Relaxed structures from a DFT study of the gas-phase reaction CoCp(CO) + Si(CH3)(OSiH3)3 → Co(Si(OSiH3)3)(CH3)Cp(CO); second reactant: a molecular model of a methyl, surface modeled: a low-k organosilicate

They can include metastable forms and fragments. Learned potentials proposed many of the starting structures.

A free molecule (7 C, 1 Co, 17 H, 4 O and 4 Si atoms, singlet), relaxed in ωB97X-D3(BJ):
33
pbc="F F F"
Co 0.152 -1.283 0.53
C 0.355 -0.366 2.278
H 0.301 -1.166 3.032
H 1.343 0.112 2.344
H -0.405 0.386 2.529
C 1.623 -2.722 0.966
H 1.912 -3.009 1.976
C 0.603 -3.316 0.19
H -0.022 -4.159 0.485
C 0.507 -2.593 -1.048
H -0.186 -2.808 -1.86
C 1.492 -1.567 -1.036
H 1.697 -0.857 -1.836
C 2.158 -1.621 0.226
H 2.937 -0.937 0.559
C -1.567 -1.274 0.768
O -2.694 -1.251 0.952
Si -1.316 0.008 -2.844
H -2.045 0.938 -3.739
H -0.393 -0.828 -3.659
H -2.29 -0.894 -2.173
O -0.462 0.878 -1.757
Si -0.039 0.778 -0.163
O -1.177 1.695 0.603
Si -2.473 2.502 -0.003
H -3.297 2.963 1.141
H -3.288 1.602 -0.863
H -2.042 3.673 -0.808
O 1.377 1.594 -0.025
Si 1.718 3.049 0.656
H 3.142 3.355 0.366
H 0.86 4.12 0.087
H 1.52 2.998 2.127

The reactants' complex (7 C, 1 Co, 17 H, 4 O and 4 Si atoms, triplet), relaxed in ωB97X-D3(BJ):
33
pbc="F F F"
Co -0.512 0.43 1.824
C -0.814 -0.736 3.731
H -1.123 -0.288 4.676
C -1.681 -1.205 2.709
H -2.771 -1.219 2.751
C -0.872 -1.708 1.64
H -1.235 -2.189 0.731
C 0.492 -1.532 2.01
H 1.36 -1.816 1.415
C 0.531 -0.92 3.294
H 1.43 -0.661 3.853
C -0.509 2.127 2.475
O -0.51 3.121 3.04
C -2.355 0.745 -0.916
H -3.064 0.434 -1.698
H -2.515 1.813 -0.708
H -2.58 0.174 -0.002
Si -0.624 0.454 -1.461
O -0.371 -1.106 -1.852
Si 0.88 -2.171 -1.788
H 1.142 -2.688 -3.153
H 0.529 -3.294 -0.887
H 2.099 -1.489 -1.278
O -0.249 1.392 -2.738
Si 0.751 1.291 -4.04
H 1.526 2.55 -4.146
H 1.685 0.146 -3.874
H -0.056 1.092 -5.268
O 0.395 0.854 -0.229
Si 1.923 1.466 -0.056
H 2.722 0.555 0.791
H 1.838 2.809 0.56
H 2.54 1.57 -1.404
